Relaxed surfaces of Rh7B3 (P63mc)

Miller indices refer to the conventional cell with roughly a = 7.5 Å, c = 4.8 Å. A slab's termination, or an adsorbate's site, needn't be the most stable one. Unless it was free, the lattice is the bulk crystal's, which may come from another functional.

A (0001) slab (18 B and 42 Rh atoms), relaxed in r2SCAN with the first 20 atoms held:
60
Lattice="7.4512 0 0 -3.7256 6.4529 0 0 0 27.6313" pbc="T T F"
B 0 2.439 11.991
B -1.613 5.233 11.991
B 1.613 5.233 11.991
Rh 1.372 0.792 12.508
Rh 6.079 0.792 12.508
Rh 3.726 4.868 12.508
Rh 3.726 2.151 13.229
Rh -1.372 3.51 13.192
Rh 1.372 3.51 13.192
Rh 0 5.886 13.192
B 2.113 1.22 14.402
B 5.339 1.22 14.402
B 3.726 4.013 14.402
Rh 0 1.585 14.919
Rh -2.353 5.661 14.919
Rh 2.353 5.661 14.919
Rh 3.726 0.567 15.603
Rh 2.354 2.943 15.603
Rh 5.097 2.943 15.603
Rh 0 4.302 15.64
B 0 2.327 7.454
B -1.71 5.289 7.454
B 1.71 5.289 7.454
Rh 1.404 0.811 7.722
Rh 6.047 0.811 7.722
Rh 3.726 4.831 7.722
Rh -1.396 3.496 8.303
Rh 1.396 3.496 8.303
Rh 0 5.914 8.303
Rh 3.726 2.151 8.445
B 2.099 1.212 9.593
B 5.352 1.212 9.593
B 3.726 4.029 9.593
Rh 0 1.604 10.109
Rh -2.337 5.651 10.109
Rh 2.337 5.651 10.109
Rh 3.726 0.563 10.784
Rh 2.35 2.945 10.784
Rh 5.101 2.945 10.784
Rh 0 4.302 10.8
B 0 2.425 16.806
B -1.625 5.24 16.806
B 1.625 5.24 16.806
Rh 1.38 0.796 17.342
Rh 6.072 0.796 17.342
Rh 3.726 4.86 17.342
Rh 3.726 2.151 17.995
Rh -1.385 3.502 18.005
Rh 1.385 3.502 18.005
Rh 0 5.902 18.005
B 2.148 1.24 19.292
B 5.303 1.24 19.292
B 3.726 3.972 19.292
Rh 0 1.593 19.587
Rh -2.346 5.656 19.587
Rh 2.346 5.656 19.587
Rh 0 4.302 20.197
Rh 3.726 0.517 20.413
Rh 2.311 2.968 20.413
Rh 5.141 2.968 20.413

A (10-10) slab (12 B and 28 Rh atoms), relaxed in r2SCAN:
40
Lattice="4.8213 0 0 0 7.4512 0 0 0 26.1115" pbc="T T F"
Rh 2.433 0 7.267
Rh 4.122 2.332 7.572
Rh 4.122 5.119 7.572
B 1.253 1.616 7.778
B 1.253 5.835 7.778
Rh 1.618 3.726 8.184
Rh 0.068 0 8.659
B 3.576 3.726 9.002
Rh 2.386 1.384 9.572
Rh 2.386 6.067 9.572
Rh 4.801 2.35 10.148
Rh 4.801 5.101 10.148
B 1.118 0 10.58
Rh 2.397 3.726 10.877
Rh 4.059 0 11.461
B 3.549 2.104 11.838
B 3.549 5.347 11.838
Rh 1.645 1.377 12.255
Rh 1.645 6.074 12.255
Rh 4.741 3.726 12.509
Rh 2.33 3.726 13.602
Rh 4.056 1.377 13.857
Rh 4.056 6.074 13.857
B 1.139 2.104 14.273
B 1.139 5.347 14.273
Rh 1.649 0 14.65
Rh 4.808 3.726 15.235
B 3.528 0 15.531
Rh 2.39 2.35 15.964
Rh 2.39 5.101 15.964
Rh 4.797 1.384 16.54
Rh 4.797 6.067 16.54
B 1.165 3.726 17.109
Rh 2.479 0 17.453
Rh 4.029 3.726 17.927
B 3.664 1.616 18.334
B 3.664 5.835 18.334
Rh 1.711 2.332 18.54
Rh 1.711 5.119 18.54
Rh 0.023 0 18.844

A (11-20) slab (18 B and 42 Rh atoms), relaxed in r2SCAN with the first 20 atoms held:
60
Lattice="4.8213 0 0 0 12.9058 0 0 0 24.1452" pbc="T T F"
Rh 2.374 0.567 10.896
Rh 0 2.151 10.896
B 1.173 4.013 10.896
Rh 4.101 4.868 10.896
Rh 1.69 8.038 10.896
B 3.583 8.892 10.896
Rh 2.411 10.755 10.896
Rh 4.784 12.339 10.896
Rh 2.374 2.943 12.267
Rh 1.69 5.661 12.268
Rh 4.101 7.245 12.268
Rh 4.784 9.963 12.267
B 1.173 1.22 12.509
B 3.583 11.686 12.509
B 3.583 5.233 13.008
B 1.173 7.673 13.008
Rh 4.101 0.792 13.249
Rh 4.784 3.51 13.25
Rh 2.374 9.396 13.25
Rh 1.69 12.114 13.249
Rh 1.678 1.569 7.305
Rh 2.417 4.353 7.258
Rh 0.205 5.914 7.301
Rh 2.615 6.992 7.301
Rh 0.007 8.553 7.258
Rh 4.088 11.336 7.305
B 3.423 2.506 7.41
B 1.013 10.4 7.41
Rh 0.002 3.507 8.424
Rh 2.413 9.399 8.424
Rh 4.04 0.799 8.544
Rh 1.629 12.107 8.544
B 3.599 5.285 8.678
B 1.188 7.621 8.678
B 1.139 1.24 9.27
B 3.55 11.666 9.27
Rh 2.396 2.956 9.546
Rh 4.806 9.95 9.546
Rh 1.726 5.665 9.595
Rh 4.136 7.241 9.595
Rh 1.733 1.543 14.575
Rh 2.482 4.296 14.607
Rh 0.009 5.862 14.609
Rh 2.42 7.044 14.609
Rh 0.071 8.61 14.607
Rh 4.143 11.362 14.575
B 3.618 2.428 14.725
B 1.208 10.478 14.725
Rh 4.176 0.769 16.039
Rh 1.765 12.137 16.039
Rh 0.069 3.502 16.056
Rh 2.48 9.403 16.056
B 3.763 5.233 16.389
B 1.353 7.673 16.389
B 1.186 1.34 16.617
B 3.597 11.565 16.617
Rh 2.461 2.854 16.841
Rh 1.761 5.604 16.761
Rh 4.172 7.302 16.761
Rh 0.051 10.052 16.841

A (10-12) slab (30 B and 70 Rh atoms), relaxed in r2SCAN with the first 38 atoms held:
100
Lattice="7.4512 0 0 0 13.777 0 0 0 25.9546" pbc="T T F"
Rh 0 12.884 10.894
Rh 3.726 0.299 11.179
B 3.726 10.428 11.26
B 2.113 2.397 11.686
B 5.339 2.397 11.686
Rh 0 5.717 11.768
Rh 0 2.919 12.043
Rh 2.354 11.851 12.01
Rh 5.097 11.851 12.01
Rh 2.354 4.431 12.208
Rh 5.097 4.431 12.208
Rh 2.353 9.066 12.32
Rh 5.098 9.066 12.32
B 1.613 7 12.54
B 5.838 7 12.54
Rh 0 10.591 12.52
Rh 1.372 0.693 12.875
Rh 6.079 0.693 12.875
Rh 3.726 2.206 13.04
B 0 12.746 12.967
Rh 3.726 6.839 13.152
Rh 0 8.031 13.437
B 0 4.383 13.518
B 1.613 10.129 13.945
B 5.838 10.129 13.945
Rh 3.726 13.449 14.026
Rh 1.372 5.806 14.268
Rh 6.08 5.806 14.268
Rh 3.726 10.652 14.301
Rh 1.372 12.163 14.467
Rh 6.08 12.163 14.467
Rh 1.372 3.021 14.579
Rh 6.079 3.021 14.579
B 2.113 0.955 14.798
B 5.339 0.955 14.798
Rh 3.726 4.546 14.779
Rh 2.353 8.425 15.133
Rh 5.098 8.425 15.133
Rh 0 1.339 7.544
Rh 0 4.124 7.472
B 2.013 0.832 7.554
B 5.438 0.832 7.554
Rh 2.36 2.793 7.744
Rh 5.091 2.793 7.744
Rh 2.386 7.274 7.86
Rh 5.066 7.274 7.86
B 1.637 5.379 8.074
B 5.814 5.379 8.074
Rh 0 9.033 8.16
Rh 1.383 12.782 8.382
Rh 6.068 12.782 8.382
Rh 3.726 0.466 8.513
B 0 11.125 8.536
Rh 3.726 5.042 8.613
Rh 0 6.405 8.89
B 0 2.726 9.021
B 1.628 8.445 9.34
B 5.823 8.445 9.34
Rh 3.726 11.766 9.541
Rh 1.376 4.168 9.796
Rh 6.075 4.168 9.796
Rh 3.726 8.945 9.808
Rh 1.43 10.497 9.901
Rh 6.021 10.497 9.901
Rh 1.401 1.352 10.044
Rh 6.05 1.352 10.044
Rh 3.726 2.87 10.287
B 2.091 13.035 10.272
B 5.36 13.035 10.272
Rh 2.355 6.755 10.624
Rh 5.096 6.755 10.624
B 3.726 5.039 10.672
Rh 0 8.293 10.779
B 3.726 6.672 15.24
Rh 0 0.782 15.258
Rh 0 9.9 15.303
Rh 3.726 1.979 15.693
B 3.726 12.181 15.883
Rh 0 7.364 16.162
B 2.11 4.052 16.286
B 5.341 4.052 16.286
Rh 2.247 13.562 16.554
Rh 5.204 13.562 16.554
Rh 0 4.634 16.723
Rh 2.355 6.091 16.737
Rh 5.096 6.091 16.737
Rh 2.325 10.753 16.671
Rh 5.126 10.753 16.671
Rh 0 12.175 16.923
Rh 1.308 2.24 17.125
Rh 6.143 2.24 17.125
B 1.567 8.73 17.078
B 5.884 8.73 17.078
B 0 0.402 17.271
Rh 3.726 3.827 17.54
Rh 3.726 8.511 17.45
B 0 6.219 17.935
Rh 0 9.789 17.94
Rh 1.386 7.528 18.681
Rh 6.065 7.528 18.681

A (21-31) slab (30 B and 70 Rh atoms), relaxed in r2SCAN with the first 32 atoms held:
100
Lattice="8.875 0 0 2.1104 12.0019 0 0 0 24.8495" pbc="T T F"
B 5.03 2.62 10.593
Rh 9.814 10.717 10.82
B 2.792 7.573 10.859
B 1.947 1.225 11.15
Rh 7.309 7.82 11.523
Rh 8.188 1.176 11.716
Rh 3.537 3.757 11.751
B 1.483 4.555 11.827
Rh 5.999 5.261 11.771
B 8.959 9.051 11.801
Rh 3.751 0.871 12.195
Rh 3.42 11.396 12.192
Rh 9.656 6.495 12.29
Rh 5.004 9.077 12.324
Rh 7.466 10.581 12.344
Rh 2.09 8.811 12.422
B 6.384 0.379 12.478
Rh 5.885 2.433 12.518
Rh 8.366 3.963 12.554
Rh 3.695 6.518 12.572
B 7.649 6.033 12.769
Rh 1.447 2.128 12.996
B 5.411 10.986 13.035
B 4.566 4.638 13.327
Rh 9.928 11.233 13.699
Rh 1.932 4.589 13.893
Rh 6.156 7.17 13.928
Rh 8.618 8.674 13.947
B 0.592 0.462 13.977
B 4.102 7.968 14.004
Rh 3.929 2.807 14.368
Rh 6.37 4.284 14.371
Rh 2.016 0.973 7.328
Rh 2.923 10.339 7.52
B 3.762 1.907 7.554
Rh 5.03 6.348 7.648
Rh 9.254 8.911 7.586
B 7.367 9.787 7.62
Rh 7.153 4.601 7.911
Rh 6.579 11.704 7.899
Rh 8.592 2.2 8.019
Rh 2.273 3.7 8.036
Rh 9.639 6.075 8.002
Rh 5.706 2.069 8.075
B 3.111 5.597 8.062
Rh 2.839 7.676 8.196
Rh 5.398 9.16 8.208
Rh 9.306 11.714 8.239
B 4.582 11.214 8.319
B 9.135 4.136 8.542
Rh 7.307 7.324 8.671
B 10.379 9.969 8.927
Rh 4.616 4.332 9.347
B 6.288 5.615 9.484
Rh 0.886 0.313 9.62
B 7.759 1.173 9.612
Rh 7.682 9.794 9.636
Rh 3.362 1.847 9.652
Rh 9.708 7.99 10.047
Rh 7.019 3.117 10.129
Rh 3.265 9.474 10.062
Rh 8.336 5.417 10.215
Rh 2.412 5.66 10.164
Rh 4.857 7.15 10.157
B 5.831 8.974 10.278
Rh 5.375 11.05 10.309
Rh 5.758 0.583 10.383
Rh 1.025 3.124 10.403
Rh 5.45 0.413 14.432
Rh 7.978 2.001 14.477
Rh 3.425 9.901 14.454
Rh 2.591 0.25 14.591
B 9.039 3.764 14.69
Rh 8.509 5.86 14.689
Rh 2.114 7.353 14.705
Rh 6.292 9.891 14.656
B 10.288 9.424 14.876
B 5.938 2.332 15.164
Rh 4.12 5.499 15.269
B 7.163 7.989 15.543
Rh 1.689 2.681 15.97
Rh 8.628 10.527 16.045
Rh 0.314 0.224 16.12
Rh 4.456 7.988 16.148
B 3.331 3.849 16.252
B 6.646 11.176 16.419
Rh 6.519 6.201 16.525
Rh 8.152 3.828 16.567
Rh 1.718 5.416 16.615
Rh 8.979 7.663 16.607
Rh 4.024 1.177 16.656
Rh 5.352 3.485 16.727
B 2.638 7.23 16.728
Rh 6.776 1.176 16.769
Rh 2.107 9.4 16.792
Rh 4.656 10.749 16.829
B 2.075 0.77 16.855
B 8.487 5.751 17.043
Rh 6.673 9.084 17.152
B 9.989 11.223 17.244
